Relaxed structures: Fm-3m Au(111) on I4/mcm Nb5Ge3(110)

5 cells of Au(111) on 1 of Nb5Ge3(110), with [1-21] along [001]; the film is strained by +1.7% and −1.1% in the plane and −0.5% along its normal. The learned potential PET-MAD placed the film on the substrate, for up to three pairs of terminations. DFT then relaxed up to 6 Å on each side of the interface, with the rest of the substrate held and the rest of the film rigid, and the same atoms of each slab alone.

The interface (Au25Ge12Nb20), relaxed in r2SCAN+rVV10:
57
Lattice="5.123 0 0 2.5615 7.1854 0 0 0 38.4" pbc="T T F"
Ge 1.284 0.003 6.804
Ge 3.842 0.001 6.808
Nb 2.566 2.117 7.861
Ge 5.125 3.591 7.926
Nb 2.567 5.07 7.861
Nb 5.124 1.068 8.96
Nb 5.127 6.114 8.959
Ge 2.558 1.217 10.37
Nb 3.849 3.592 10.353
Nb 6.392 3.594 10.352
Ge 2.56 5.97 10.372
Nb 5.121 1.051 11.826
Nb 5.122 6.137 11.826
Ge 5.123 3.593 12.743
Nb 2.562 2.142 12.907
Nb 2.562 5.044 12.907
Ge 1.281 0 13.959
Ge 3.842 0 13.959
Nb 5.132 2.126 15.008
Nb 5.111 5.056 15.006
Ge 2.554 3.587 15.173
Nb 2.553 1.047 16.111
Nb 2.563 6.121 16.115
Ge 5.084 1.187 17.54
Nb 3.835 3.581 17.541
Ge 5.129 5.958 17.546
Nb 6.395 3.57 17.553
Nb 2.47 1.028 18.991
Nb 2.591 6.163 19.077
Nb 5.19 2.123 19.992
Ge 2.603 3.574 19.967
Nb 5.086 4.985 20.003
Au 3.719 0.166 21.349
Au 3.729 6.543 21.904
Au 1.842 2.01 22.172
Au 1.706 4.771 22.209
Au 4.386 3.406 22.307
Au 5.904 6.433 24.329
Au 0.765 0.622 24.44
Au 3.394 2.04 24.536
Au 3.415 4.995 24.504
Au 5.995 3.503 24.577
Au 2.518 0.644 26.836
Au 5.08 2.081 26.836
Au 2.518 3.518 26.836
Au 5.08 4.955 26.836
Au 2.518 6.392 26.836
Au 4.22 0.639 29.195
Au 1.658 2.076 29.195
Au 4.22 3.513 29.195
Au 6.781 4.95 29.195
Au 4.22 6.388 29.195
Au 0.799 0.64 31.609
Au 3.361 2.077 31.609
Au 5.922 3.514 31.609
Au 3.361 4.951 31.609
Au 5.922 6.388 31.609

The strained slab of Fm-3m Au(111) alone (Au25), relaxed in r2SCAN+rVV10:
25
Lattice="5.123 0 0 2.5615 7.1854 0 0 0 23.04" pbc="T T F"
Au 4.225 0.581 6.796
Au 1.664 2.018 6.796
Au 4.225 3.455 6.796
Au 6.786 4.892 6.796
Au 4.224 6.329 6.796
Au 0.783 0.573 9.188
Au 3.343 2.01 9.188
Au 5.904 3.447 9.188
Au 3.344 4.884 9.188
Au 5.907 6.321 9.188
Au 2.464 0.566 11.526
Au 5.025 2.003 11.526
Au 2.464 3.44 11.526
Au 5.025 4.877 11.526
Au 2.464 6.314 11.526
Au 4.165 0.561 13.885
Au 1.603 1.998 13.885
Au 4.165 3.435 13.885
Au 6.726 4.872 13.885
Au 4.165 6.309 13.885
Au 0.744 0.562 16.299
Au 3.306 1.999 16.299
Au 5.867 3.436 16.299
Au 3.306 4.873 16.299
Au 5.867 6.31 16.299

The interface (Au25Ge12Nb20), relaxed in r2SCAN+rVV10:
57
Lattice="5.123 0 0 2.5615 7.1854 0 0 0 38.4" pbc="T T F"
Ge 6.402 7.185 6.589
Nb 2.54 2.125 7.539
Nb 2.589 5.061 7.543
Ge 5.131 3.591 7.562
Nb 5.203 1.058 8.618
Nb 5.054 6.125 8.617
Ge 2.595 1.219 10.03
Nb 3.851 3.6 9.986
Nb 6.397 3.585 9.991
Ge 2.528 5.967 10.031
Nb 5.128 1.053 11.467
Nb 5.115 6.134 11.467
Ge 5.123 3.593 12.391
Nb 2.562 2.142 12.556
Nb 2.562 5.044 12.556
Ge 1.281 0 13.607
Ge 3.842 0 13.607
Nb 5.123 2.142 14.659
Nb 5.123 5.044 14.659
Ge 2.562 3.593 14.823
Nb 2.554 1.044 15.757
Nb 2.557 6.136 15.759
Ge 5.13 1.214 17.203
Nb 3.824 3.591 17.198
Nb 6.393 3.6 17.193
Ge 5.066 5.967 17.232
Nb 2.574 1.083 18.63
Nb 2.462 6.112 18.631
Nb 5.157 2.193 19.67
Ge 2.564 3.592 19.658
Nb 5.084 5.013 19.747
Ge 3.748 7.172 20.633
Au 3.822 0.104 21.124
Au 1.772 4.515 22.018
Au 4.254 2.912 22.168
Au 1.661 1.707 22.396
Au 4.358 5.703 22.523
Au 0.887 0.131 24.647
Au 3.453 1.515 24.569
Au 6.105 5.892 24.61
Au 5.93 3.041 24.662
Au 3.367 4.37 24.675
Au 2.559 0.108 26.983
Au 5.121 1.545 26.983
Au 2.559 2.982 26.983
Au 5.121 4.419 26.983
Au 2.559 5.856 26.983
Au 4.261 0.103 29.341
Au 1.699 1.541 29.341
Au 4.261 2.978 29.341
Au 1.699 4.415 29.341
Au 4.261 5.852 29.341
Au 0.84 0.104 31.756
Au 3.402 1.541 31.756
Au 5.963 2.978 31.756
Au 3.402 4.415 31.756
Au 5.963 5.852 31.756

The interface (Au25Ge12Nb20), relaxed in r2SCAN+rVV10:
57
Lattice="5.123 0 0 2.5615 7.1854 0 0 0 38.4" pbc="T T F"
Ge 5.13 3.59 6.848
Nb 2.567 2.214 6.924
Nb 2.564 4.957 6.936
Nb 5.126 1.072 7.93
Nb 5.131 6.115 7.925
Ge 2.559 1.214 9.347
Nb 3.845 3.592 9.301
Nb 6.4 3.592 9.304
Ge 2.559 5.972 9.348
Nb 5.121 1.053 10.765
Nb 5.122 6.134 10.765
Ge 5.123 3.593 11.703
Nb 2.562 2.142 11.867
Nb 2.562 5.044 11.867
Ge 1.281 0 12.918
Ge 3.842 0 12.918
Nb 5.123 2.142 13.97
Nb 5.123 5.044 13.97
Ge 2.562 3.593 14.134
Nb 2.55 1.045 15.072
Nb 2.566 6.143 15.071
Ge 5.128 1.231 16.532
Nb 3.832 3.59 16.534
Nb 6.401 3.592 16.524
Ge 5.121 5.952 16.524
Nb 2.571 1.065 17.898
Nb 2.573 6.106 17.897
Ge 2.502 3.586 18.992
Nb 5.074 5.033 19.049
Nb 5.086 2.134 19.068
Ge 1.297 0.09 19.987
Ge 6.417 7.078 20.004
Au 3.874 3.611 21.264
Au 1.234 2.207 21.85
Au 6.377 5.015 21.832
Au 3.794 0.895 22.255
Au 3.813 6.331 22.261
Au 5.382 3.64 24.221
Au 2.851 2.259 24.392
Au 2.838 5.018 24.405
Au 0.385 0.794 24.451
Au 5.5 6.486 24.459
Au 2.033 0.754 26.746
Au 4.594 2.191 26.746
Au 2.033 3.628 26.746
Au 4.594 5.066 26.746
Au 7.156 6.503 26.746
Au 3.734 0.75 29.105
Au 1.173 2.187 29.105
Au 3.734 3.624 29.105
Au 6.295 5.061 29.105
Au 3.734 6.498 29.105
Au 0.314 0.75 31.519
Au 2.875 2.187 31.519
Au 5.437 3.624 31.519
Au 2.875 5.061 31.519
Au 5.437 6.498 31.519
